Relaxed structures from a DFT study of the etch step *ZnBr + HBr(g) → *ZnBr-Br + H (on 1 O) (HBr splitting its H-Br bond; once the site has reacted with 1 HBr) on bare amorphous InGaZnO4

They can include metastable forms, forms that only their symmetry keeps from distorting, and reference structures, such as a clean host or a free molecule. Many lattices were held, and may come from another functional. Learned potentials proposed many of the starting structures, and made any amorphous part.

A slab (1 Br, 12 Ga, 7 H, 12 In, 51 O and 12 Zn atoms), relaxed in r2SCAN+rVV10 with the first 49 atoms held:
95
Lattice="10.829 0 0 0.3179 10.7511 0 0 0 25" pbc="T T F"
H 6.159 1.301 6.038
H 9.985 6.903 6
O 6.706 1.677 6.732
H 1.831 8.44 6.737
O 10.09 6.826 6.95
O 8.868 9.608 7.05
H 6.772 5.285 7.134
O 2.513 8.651 7.381
H 3.297 10.146 7.561
Zn 3.717 7.121 7.902
Zn 6.086 3.032 8.03
O 6.423 4.947 7.963
O 2.601 5.678 8.016
In 7.698 0.346 8.124
Zn 0.766 6.134 8.088
Ga 9.493 8.29 8.071
O 3.888 10.652 8.162
O 5.386 7.717 8.442
O 4.489 2.702 9.114
O 0.259 7.92 9.051
O 1.716 3.176 9.243
Zn 1.709 9.127 9.236
Ga 4.83 9.322 9.173
O 7.258 2.042 9.269
In 2.622 1.39 9.402
H 9.552 5.044 9.396
O 10.501 5.272 9.447
O 6.345 10.305 9.376
O 8.415 7.617 9.45
In 3.377 4.463 9.578
In 6.727 6.307 9.645
O 9.246 10.389 9.787
O 0.994 0.127 9.881
O 3.435 8.629 10.243
In 5.629 1.426 10.6
O 8.09 4.944 10.619
O 4.987 5.459 10.582
Ga 10.218 0.599 10.681
O 9.913 2.411 10.734
Zn 8.079 2.971 10.749
In 10.23 7.105 10.838
In 7.68 9.351 10.783
In 0.573 3.853 10.89
O 3.678 0.929 11.12
O 2.184 5.177 11.183
Zn 4.381 7.154 11.381
O 6.287 7.765 11.385
O 6.467 2.804 11.964
Zn 2.419 8.977 11.968
O 6.569 0.062 12.015
O 0.614 8.435 11.963
O 10.437 5.527 12.198
O 8.83 8.288 12.183
Zn 5.703 4.558 12.296
O 1.522 2.431 12.371
Ga 8.695 5.003 12.428
O 9.998 0.293 12.528
Ga 2.96 1.273 12.839
O 3.255 7.332 12.951
Ga 7.161 7.535 13.134
Ga 10.205 9.249 13.081
In 2.378 5.393 13.239
O 7.152 5.678 13.177
O 9.005 3.399 13.281
O 2.953 10.199 13.345
In 10.676 2.057 13.611
O 4.265 4.542 13.606
In 6.505 1.178 13.691
O 4.424 1.641 13.912
Zn 4.002 8.628 14.208
O 5.88 8.481 14.258
O 8.437 7.826 14.571
O 1.213 4.677 14.793
O 10.767 9.62 14.811
O 1.51 1.524 14.911
Ga 4.727 3.261 14.863
Zn 1.772 10.416 14.919
O 6.58 2.893 14.956
Ga 8.323 3.399 15.047
O 7.66 10.677 15.253
O 9.493 2.008 15.392
Ga 7.171 8.94 15.541
O 8.896 4.958 15.839
O 2.554 8.755 15.801
Zn 9.167 0.204 15.87
Ga 8.607 6.797 16.138
In 1.97 3.062 16.238
Ga 10.8 5.067 16.181
Zn 0.504 8.44 16.296
O 3.928 3.303 16.452
O 10.451 6.84 16.571
H 3.012 8.876 16.643
O 7.407 7.865 16.999
O 0.542 3.873 17.381
Br 10.72 10.223 17.861

A slab (1 Br, 12 Ga, 7 H, 12 In, 51 O and 12 Zn atoms), relaxed in r2SCAN+rVV10 with the first 49 atoms held:
95
Lattice="10.829 0 0 0.3179 10.7511 0 0 0 25" pbc="T T F"
H 6.159 1.301 6.038
H 9.985 6.903 6
O 6.706 1.677 6.732
H 1.831 8.44 6.737
O 10.09 6.826 6.95
O 8.868 9.608 7.05
H 6.772 5.285 7.134
O 2.513 8.651 7.381
H 3.297 10.146 7.561
Zn 3.717 7.121 7.902
Zn 6.086 3.032 8.03
O 6.423 4.947 7.963
O 2.601 5.678 8.016
In 7.698 0.346 8.124
Zn 0.766 6.134 8.088
Ga 9.493 8.29 8.071
O 3.888 10.652 8.162
O 5.386 7.717 8.442
O 4.489 2.702 9.114
O 0.259 7.92 9.051
O 1.716 3.176 9.243
Zn 1.709 9.127 9.236
Ga 4.83 9.322 9.173
O 7.258 2.042 9.269
In 2.622 1.39 9.402
H 9.552 5.044 9.396
O 10.501 5.272 9.447
O 6.345 10.305 9.376
O 8.415 7.617 9.45
In 3.377 4.463 9.578
In 6.727 6.307 9.645
O 9.246 10.389 9.787
O 0.994 0.127 9.881
O 3.435 8.629 10.243
In 5.629 1.426 10.6
O 8.09 4.944 10.619
O 4.987 5.459 10.582
Ga 10.218 0.599 10.681
O 9.913 2.411 10.734
Zn 8.079 2.971 10.749
In 10.23 7.105 10.838
In 7.68 9.351 10.783
In 0.573 3.853 10.89
O 3.678 0.929 11.12
O 2.184 5.177 11.183
Zn 4.381 7.154 11.381
O 6.287 7.765 11.385
O 6.467 2.804 11.964
Zn 2.419 8.977 11.968
O 0.6 8.457 11.922
O 6.557 0.053 12.026
O 10.434 5.536 12.206
O 8.809 8.293 12.235
Zn 5.682 4.548 12.298
O 1.517 2.457 12.408
Ga 8.698 4.988 12.425
O 9.97 0.313 12.517
Ga 2.941 1.256 12.823
O 3.239 7.311 12.933
Ga 7.097 7.505 13.107
Ga 10.236 9.279 13.073
In 2.367 5.383 13.24
O 7.153 5.657 13.183
O 9.025 3.401 13.303
O 2.899 10.233 13.303
In 10.682 2.018 13.644
O 4.269 4.57 13.624
In 6.468 1.209 13.676
O 4.396 1.673 13.906
O 5.766 8.37 14.291
Zn 3.829 8.463 14.42
O 8.297 7.81 14.617
O 1.222 4.643 14.805
O 10.704 9.61 14.82
Ga 4.713 3.276 14.87
O 1.447 1.49 14.986
O 6.568 2.91 14.953
Zn 1.885 10.385 15.013
Ga 8.32 3.371 15.053
O 7.568 10.696 15.281
O 9.445 1.955 15.4
Ga 7.062 8.986 15.438
Zn 9.158 0.134 15.839
O 2.522 8.764 15.79
O 8.903 4.927 15.878
Ga 8.716 6.764 16.033
Ga 10.843 5.034 16.203
Zn 0.723 8.368 16.232
In 1.987 3.024 16.261
O 3.939 3.315 16.472
O 10.491 6.832 16.519
O 7.428 7.861 17.008
O 0.569 3.857 17.419
H 7.762 8.287 17.812
Br 10.225 9.867 17.907

A slab (1 Br, 12 Ga, 7 H, 12 In, 51 O and 12 Zn atoms), relaxed in r2SCAN+rVV10 with the first 49 atoms held:
95
Lattice="10.829 0 0 0.3179 10.7511 0 0 0 25" pbc="T T F"
H 6.159 1.301 6.038
H 9.985 6.903 6
O 6.706 1.677 6.732
H 1.831 8.44 6.737
O 10.09 6.826 6.95
O 8.868 9.608 7.05
H 6.772 5.285 7.134
O 2.513 8.651 7.381
H 3.297 10.146 7.561
Zn 3.717 7.121 7.902
Zn 6.086 3.032 8.03
O 6.423 4.947 7.963
O 2.601 5.678 8.016
In 7.698 0.346 8.124
Zn 0.766 6.134 8.088
Ga 9.493 8.29 8.071
O 3.888 10.652 8.162
O 5.386 7.717 8.442
O 4.489 2.702 9.114
O 0.259 7.92 9.051
O 1.716 3.176 9.243
Zn 1.709 9.127 9.236
Ga 4.83 9.322 9.173
O 7.258 2.042 9.269
In 2.622 1.39 9.402
H 9.552 5.044 9.396
O 10.501 5.272 9.447
O 6.345 10.305 9.376
O 8.415 7.617 9.45
In 3.377 4.463 9.578
In 6.727 6.307 9.645
O 9.246 10.389 9.787
O 0.994 0.127 9.881
O 3.435 8.629 10.243
In 5.629 1.426 10.6
O 8.09 4.944 10.619
O 4.987 5.459 10.582
Ga 10.218 0.599 10.681
O 9.913 2.411 10.734
Zn 8.079 2.971 10.749
In 10.23 7.105 10.838
In 7.68 9.351 10.783
In 0.573 3.853 10.89
O 3.678 0.929 11.12
O 2.184 5.177 11.183
Zn 4.381 7.154 11.381
O 6.287 7.765 11.385
O 6.467 2.804 11.964
Zn 2.419 8.977 11.968
O 6.548 0.064 12.011
O 0.598 8.43 11.971
O 10.426 5.494 12.203
O 8.822 8.267 12.176
Zn 5.679 4.556 12.293
O 1.496 2.468 12.418
Ga 8.688 4.979 12.435
O 9.919 0.29 12.517
Ga 2.921 1.263 12.79
O 3.259 7.346 12.933
Ga 7.115 7.527 13.143
Ga 10.185 9.229 13.111
In 2.365 5.453 13.226
O 7.148 5.652 13.184
O 2.837 10.276 13.284
O 8.997 3.37 13.379
In 10.616 1.995 13.576
O 4.247 4.584 13.605
In 6.407 1.175 13.688
O 4.339 1.682 13.919
O 5.788 8.46 14.249
Zn 3.875 8.474 14.444
O 8.365 7.876 14.563
O 1.243 4.763 14.818
O 10.674 9.642 14.831
Ga 4.654 3.299 14.86
O 1.214 1.484 15.02
O 6.497 2.912 14.961
Zn 1.821 10.375 14.977
Ga 8.183 3.521 15.073
O 7.605 10.718 15.222
Ga 7.065 8.982 15.514
O 9.329 2.1 15.675
O 2.514 8.767 15.742
O 8.808 5.077 15.793
Zn 9.115 0.085 15.896
Ga 10.719 5.12 16.075
In 1.903 3.064 16.163
Ga 8.618 6.941 16.17
H 9.985 2.528 16.33
Zn 0.732 8.391 16.289
O 3.831 3.342 16.447
O 10.463 6.871 16.563
O 7.399 7.987 17.013
O 0.163 3.608 17.053
Br 10.584 10.122 17.889

A slab (2 Br, 12 Ga, 8 H, 12 In, 51 O and 12 Zn atoms), relaxed in r2SCAN+rVV10 with the first 49 atoms held:
97
Lattice="10.829 0 0 0.3179 10.7511 0 0 0 25" pbc="T T F"
H 6.159 1.301 6.038
H 9.985 6.903 6
O 6.706 1.677 6.732
H 1.831 8.44 6.737
O 10.09 6.826 6.95
O 8.868 9.608 7.05
H 6.772 5.285 7.134
O 2.513 8.651 7.381
H 3.297 10.146 7.561
Zn 3.717 7.121 7.902
Zn 6.086 3.032 8.03
O 6.423 4.947 7.963
O 2.601 5.678 8.016
In 7.698 0.346 8.124
Zn 0.766 6.134 8.088
Ga 9.493 8.29 8.071
O 3.888 10.652 8.162
O 5.386 7.717 8.442
O 4.489 2.702 9.114
O 0.259 7.92 9.051
O 1.716 3.176 9.243
Zn 1.709 9.127 9.236
Ga 4.83 9.322 9.173
O 7.258 2.042 9.269
In 2.622 1.39 9.402
H 9.552 5.044 9.396
O 10.501 5.272 9.447
O 6.345 10.305 9.376
O 8.415 7.617 9.45
In 3.377 4.463 9.578
In 6.727 6.307 9.645
O 9.246 10.389 9.787
O 0.994 0.127 9.881
O 3.435 8.629 10.243
In 5.629 1.426 10.6
O 8.09 4.944 10.619
O 4.987 5.459 10.582
Ga 10.218 0.599 10.681
O 9.913 2.411 10.734
Zn 8.079 2.971 10.749
In 10.23 7.105 10.838
In 7.68 9.351 10.783
In 0.573 3.853 10.89
O 3.678 0.929 11.12
O 2.184 5.177 11.183
Zn 4.381 7.154 11.381
O 6.287 7.765 11.385
O 6.467 2.804 11.964
Zn 2.419 8.977 11.968
O 6.553 0.06 12.018
O 0.598 8.433 11.97
O 10.425 5.498 12.203
O 8.821 8.269 12.181
Zn 5.689 4.561 12.293
O 1.492 2.461 12.405
Ga 8.688 4.981 12.438
O 9.916 0.29 12.517
Ga 2.915 1.261 12.794
O 3.261 7.347 12.932
Ga 7.118 7.538 13.145
Ga 10.189 9.233 13.11
In 2.37 5.454 13.225
O 7.15 5.665 13.183
O 2.845 10.268 13.286
O 8.996 3.373 13.374
In 10.62 1.994 13.578
O 4.251 4.586 13.598
In 6.398 1.175 13.681
O 4.336 1.681 13.922
O 5.789 8.476 14.251
Zn 3.875 8.481 14.441
O 8.358 7.9 14.575
O 1.25 4.755 14.812
O 10.667 9.648 14.834
O 6.5 2.912 14.924
Ga 4.656 3.304 14.855
O 1.26 1.483 14.994
Zn 1.826 10.371 14.985
Ga 8.189 3.502 15.079
O 7.552 10.746 15.315
Ga 7.051 8.971 15.539
O 9.37 2.073 15.616
O 2.512 8.758 15.736
O 8.808 5.07 15.775
Zn 9.122 0.073 15.925
Ga 10.717 5.106 16.056
In 1.912 3.059 16.161
Ga 8.615 6.929 16.166
H 10.007 2.509 16.295
Zn 0.733 8.382 16.289
O 3.838 3.356 16.443
O 10.463 6.859 16.541
H 6.816 1.082 16.907
O 0.15 3.582 17.022
O 7.389 7.958 17.022
Br 10.607 10.092 17.896
Br 7.018 1.856 18.111

A slab (2 Br, 12 Ga, 8 H, 12 In, 51 O and 12 Zn atoms), relaxed in r2SCAN+rVV10 with the first 49 atoms held:
97
Lattice="10.829 0 0 0.3179 10.7511 0 0 0 25" pbc="T T F"
H 6.159 1.301 6.038
H 9.985 6.903 6
O 6.706 1.677 6.732
H 1.831 8.44 6.737
O 10.09 6.826 6.95
O 8.868 9.608 7.05
H 6.772 5.285 7.134
O 2.513 8.651 7.381
H 3.297 10.146 7.561
Zn 3.717 7.121 7.902
Zn 6.086 3.032 8.03
O 6.423 4.947 7.963
O 2.601 5.678 8.016
In 7.698 0.346 8.124
Zn 0.766 6.134 8.088
Ga 9.493 8.29 8.071
O 3.888 10.652 8.162
O 5.386 7.717 8.442
O 4.489 2.702 9.114
O 0.259 7.92 9.051
O 1.716 3.176 9.243
Zn 1.709 9.127 9.236
Ga 4.83 9.322 9.173
O 7.258 2.042 9.269
In 2.622 1.39 9.402
H 9.552 5.044 9.396
O 10.501 5.272 9.447
O 6.345 10.305 9.376
O 8.415 7.617 9.45
In 3.377 4.463 9.578
In 6.727 6.307 9.645
O 9.246 10.389 9.787
O 0.994 0.127 9.881
O 3.435 8.629 10.243
In 5.629 1.426 10.6
O 8.09 4.944 10.619
O 4.987 5.459 10.582
Ga 10.218 0.599 10.681
O 9.913 2.411 10.734
Zn 8.079 2.971 10.749
In 10.23 7.105 10.838
In 7.68 9.351 10.783
In 0.573 3.853 10.89
O 3.678 0.929 11.12
O 2.184 5.177 11.183
Zn 4.381 7.154 11.381
O 6.287 7.765 11.385
O 6.467 2.804 11.964
Zn 2.419 8.977 11.968
O 6.55 0.06 12.016
O 0.597 8.432 11.971
O 10.424 5.497 12.203
O 8.821 8.27 12.181
Zn 5.687 4.562 12.294
O 1.493 2.462 12.409
Ga 8.687 4.979 12.438
O 9.916 0.292 12.517
Ga 2.916 1.262 12.793
O 3.261 7.346 12.932
Ga 7.118 7.536 13.144
Ga 10.188 9.234 13.111
In 2.371 5.452 13.225
O 7.15 5.663 13.184
O 2.844 10.27 13.287
O 8.995 3.372 13.38
In 10.619 1.996 13.58
O 4.252 4.585 13.6
In 6.4 1.184 13.675
O 4.336 1.683 13.922
O 5.79 8.474 14.249
Zn 3.877 8.48 14.441
O 8.36 7.894 14.573
O 1.245 4.752 14.808
O 10.667 9.646 14.835
O 6.498 2.913 14.931
Ga 4.654 3.304 14.86
O 1.245 1.481 15.003
Zn 1.828 10.371 14.986
Ga 8.187 3.505 15.084
O 7.562 10.743 15.295
Ga 7.054 8.97 15.534
O 9.356 2.079 15.639
O 2.514 8.758 15.736
O 8.807 5.073 15.777
Zn 9.134 0.075 15.927
Ga 10.717 5.109 16.056
In 1.909 3.058 16.164
Ga 8.618 6.933 16.17
H 9.999 2.517 16.311
Zn 0.738 8.382 16.295
O 3.832 3.363 16.444
O 10.466 6.861 16.542
H 6.802 0.911 16.808
O 0.151 3.589 17.026
O 7.399 7.971 17.024
Br 10.622 10.094 17.898
Br 6.822 1.569 18.107

A slab (2 Br, 12 Ga, 8 H, 12 In, 51 O and 12 Zn atoms), relaxed in r2SCAN+rVV10 with the first 49 atoms held:
97
Lattice="10.829 0 0 0.3179 10.7511 0 0 0 25" pbc="T T F"
H 6.159 1.301 6.038
H 9.985 6.903 6
O 6.706 1.677 6.732
H 1.831 8.44 6.737
O 10.09 6.826 6.95
O 8.868 9.608 7.05
H 6.772 5.285 7.134
O 2.513 8.651 7.381
H 3.297 10.146 7.561
Zn 3.717 7.121 7.902
Zn 6.086 3.032 8.03
O 6.423 4.947 7.963
O 2.601 5.678 8.016
In 7.698 0.346 8.124
Zn 0.766 6.134 8.088
Ga 9.493 8.29 8.071
O 3.888 10.652 8.162
O 5.386 7.717 8.442
O 4.489 2.702 9.114
O 0.259 7.92 9.051
O 1.716 3.176 9.243
Zn 1.709 9.127 9.236
Ga 4.83 9.322 9.173
O 7.258 2.042 9.269
In 2.622 1.39 9.402
H 9.552 5.044 9.396
O 10.501 5.272 9.447
O 6.345 10.305 9.376
O 8.415 7.617 9.45
In 3.377 4.463 9.578
In 6.727 6.307 9.645
O 9.246 10.389 9.787
O 0.994 0.127 9.881
O 3.435 8.629 10.243
In 5.629 1.426 10.6
O 8.09 4.944 10.619
O 4.987 5.459 10.582
Ga 10.218 0.599 10.681
O 9.913 2.411 10.734
Zn 8.079 2.971 10.749
In 10.23 7.105 10.838
In 7.68 9.351 10.783
In 0.573 3.853 10.89
O 3.678 0.929 11.12
O 2.184 5.177 11.183
Zn 4.381 7.154 11.381
O 6.287 7.765 11.385
O 6.467 2.804 11.964
Zn 2.419 8.977 11.968
O 6.556 0.064 12.017
O 0.581 8.407 12.05
O 10.439 5.49 12.203
O 8.82 8.27 12.19
Zn 5.711 4.587 12.292
O 1.461 2.497 12.416
Ga 8.715 4.946 12.435
O 9.925 0.257 12.53
Ga 2.875 1.295 12.782
O 3.232 7.326 12.885
Ga 7.184 7.522 13.125
In 2.375 5.433 13.218
O 7.204 5.655 13.198
Ga 10.18 9.224 13.213
O 2.809 10.31 13.242
O 9 3.323 13.352
In 6.294 1.257 13.609
In 10.629 1.931 13.614
O 4.311 4.68 13.635
O 4.279 1.809 13.886
O 5.822 8.295 14.235
Zn 3.957 8.271 14.434
O 8.417 7.991 14.597
O 1.306 4.743 14.833
Ga 4.685 3.381 14.882
O 1.328 1.451 14.985
O 6.526 2.891 14.981
O 10.699 9.682 14.958
Zn 1.949 10.323 15.004
Ga 8.237 3.462 15.064
O 6.975 10.684 15.258
O 9.464 2.083 15.637
O 2.598 8.628 15.632
Ga 6.976 8.848 15.591
O 8.88 5.048 15.723
H 6.848 0.405 16.107
Ga 10.775 5.096 16.061
Ga 8.66 6.897 16.125
In 1.963 3.013 16.167
H 10.098 2.604 16.294
Zn 0.859 8.299 16.287
Zn 9.63 0.121 16.402
O 3.874 3.399 16.473
O 10.5 6.856 16.546
O 0.199 3.568 17.026
O 7.311 7.739 16.989
Br 0.992 10.249 17.894
Br 7.882 0.271 17.973

A slab (2 Br, 12 Ga, 8 H, 12 In, 51 O and 12 Zn atoms), relaxed in r2SCAN+rVV10 with the first 49 atoms held:
97
Lattice="10.829 0 0 0.3179 10.7511 0 0 0 25" pbc="T T F"
H 6.159 1.301 6.038
H 9.985 6.903 6
O 6.706 1.677 6.732
H 1.831 8.44 6.737
O 10.09 6.826 6.95
O 8.868 9.608 7.05
H 6.772 5.285 7.134
O 2.513 8.651 7.381
H 3.297 10.146 7.561
Zn 3.717 7.121 7.902
Zn 6.086 3.032 8.03
O 6.423 4.947 7.963
O 2.601 5.678 8.016
In 7.698 0.346 8.124
Zn 0.766 6.134 8.088
Ga 9.493 8.29 8.071
O 3.888 10.652 8.162
O 5.386 7.717 8.442
O 4.489 2.702 9.114
O 0.259 7.92 9.051
O 1.716 3.176 9.243
Zn 1.709 9.127 9.236
Ga 4.83 9.322 9.173
O 7.258 2.042 9.269
In 2.622 1.39 9.402
H 9.552 5.044 9.396
O 10.501 5.272 9.447
O 6.345 10.305 9.376
O 8.415 7.617 9.45
In 3.377 4.463 9.578
In 6.727 6.307 9.645
O 9.246 10.389 9.787
O 0.994 0.127 9.881
O 3.435 8.629 10.243
In 5.629 1.426 10.6
O 8.09 4.944 10.619
O 4.987 5.459 10.582
Ga 10.218 0.599 10.681
O 9.913 2.411 10.734
Zn 8.079 2.971 10.749
In 10.23 7.105 10.838
In 7.68 9.351 10.783
In 0.573 3.853 10.89
O 3.678 0.929 11.12
O 2.184 5.177 11.183
Zn 4.381 7.154 11.381
O 6.287 7.765 11.385
O 6.467 2.804 11.964
Zn 2.419 8.977 11.968
O 0.585 8.458 11.94
O 6.546 0.054 12.027
O 10.428 5.496 12.208
O 8.814 8.254 12.203
Zn 5.689 4.584 12.299
O 1.475 2.484 12.43
Ga 8.689 4.988 12.438
O 9.885 0.299 12.513
Ga 2.889 1.271 12.773
O 3.227 7.344 12.909
Ga 10.182 9.24 13.094
In 2.359 5.455 13.228
O 7.164 5.673 13.194
Ga 7.109 7.564 13.19
O 8.971 3.344 13.349
O 2.788 10.303 13.266
In 6.343 1.238 13.621
In 10.608 1.981 13.585
O 4.266 4.628 13.62
O 4.305 1.752 13.871
O 5.715 8.377 14.226
Zn 3.84 8.41 14.486
O 8.237 8.041 14.66
O 1.226 4.739 14.802
O 10.673 9.646 14.81
Ga 4.626 3.328 14.871
O 6.472 2.863 14.998
Ga 8.161 3.5 15.04
Zn 1.874 10.35 15.008
O 1.183 1.449 15.051
O 7.286 0.013 15.314
O 9.304 2.082 15.671
O 8.786 5.072 15.693
O 2.398 8.647 15.667
Ga 6.691 8.874 15.756
Zn 9.226 0.062 15.896
H 6.802 0.496 16.017
Ga 10.68 5.107 16.03
Ga 8.548 6.93 16.133
In 1.877 3.048 16.166
H 9.968 2.544 16.316
Zn 0.649 8.347 16.261
O 3.796 3.385 16.45
O 10.39 6.842 16.537
Br 5.014 10.299 16.789
O 0.108 3.588 17.009
O 7.257 7.741 17.081
Br 10.518 10.041 17.926

A slab (2 Br, 12 Ga, 8 H, 12 In, 51 O and 12 Zn atoms), relaxed in r2SCAN+rVV10 with the first 49 atoms held:
97
Lattice="10.829 0 0 0.3179 10.7511 0 0 0 25" pbc="T T F"
H 6.159 1.301 6.038
H 9.985 6.903 6
O 6.706 1.677 6.732
H 1.831 8.44 6.737
O 10.09 6.826 6.95
O 8.868 9.608 7.05
H 6.772 5.285 7.134
O 2.513 8.651 7.381
H 3.297 10.146 7.561
Zn 3.717 7.121 7.902
Zn 6.086 3.032 8.03
O 6.423 4.947 7.963
O 2.601 5.678 8.016
In 7.698 0.346 8.124
Zn 0.766 6.134 8.088
Ga 9.493 8.29 8.071
O 3.888 10.652 8.162
O 5.386 7.717 8.442
O 4.489 2.702 9.114
O 0.259 7.92 9.051
O 1.716 3.176 9.243
Zn 1.709 9.127 9.236
Ga 4.83 9.322 9.173
O 7.258 2.042 9.269
In 2.622 1.39 9.402
H 9.552 5.044 9.396
O 10.501 5.272 9.447
O 6.345 10.305 9.376
O 8.415 7.617 9.45
In 3.377 4.463 9.578
In 6.727 6.307 9.645
O 9.246 10.389 9.787
O 0.994 0.127 9.881
O 3.435 8.629 10.243
In 5.629 1.426 10.6
O 8.09 4.944 10.619
O 4.987 5.459 10.582
Ga 10.218 0.599 10.681
O 9.913 2.411 10.734
Zn 8.079 2.971 10.749
In 10.23 7.105 10.838
In 7.68 9.351 10.783
In 0.573 3.853 10.89
O 3.678 0.929 11.12
O 2.184 5.177 11.183
Zn 4.381 7.154 11.381
O 6.287 7.765 11.385
O 6.467 2.804 11.964
Zn 2.419 8.977 11.968
O 6.548 0.058 12.018
O 0.599 8.431 11.971
O 10.425 5.497 12.203
O 8.822 8.268 12.178
Zn 5.685 4.559 12.293
O 1.493 2.458 12.405
Ga 8.686 4.981 12.437
O 9.916 0.289 12.517
Ga 2.916 1.259 12.795
O 3.264 7.348 12.934
Ga 7.118 7.536 13.145
Ga 10.188 9.23 13.11
In 2.373 5.456 13.225
O 7.149 5.663 13.185
O 2.858 10.262 13.29
O 8.994 3.374 13.374
In 10.62 1.993 13.575
O 4.252 4.584 13.603
In 6.403 1.173 13.682
O 4.34 1.682 13.917
O 5.797 8.482 14.25
Zn 3.88 8.499 14.432
O 8.367 7.899 14.57
O 1.254 4.754 14.814
O 10.673 9.646 14.831
O 6.503 2.907 14.934
Ga 4.659 3.3 14.856
O 1.264 1.482 14.988
Zn 1.827 10.369 14.984
Ga 8.191 3.505 15.081
O 7.564 10.749 15.305
Ga 7.063 8.979 15.533
O 9.382 2.079 15.609
O 2.518 8.76 15.739
O 8.815 5.073 15.774
Zn 9.127 0.08 15.911
Ga 10.723 5.107 16.06
In 1.916 3.057 16.157
Ga 8.624 6.934 16.164
H 10.016 2.513 16.292
Zn 0.74 8.382 16.292
O 3.844 3.335 16.448
O 10.47 6.86 16.547
H 6.801 1.24 17.012
O 0.158 3.583 17.025
O 7.402 7.969 17.02
Br 10.614 10.108 17.889
Br 7.158 2.038 18.153
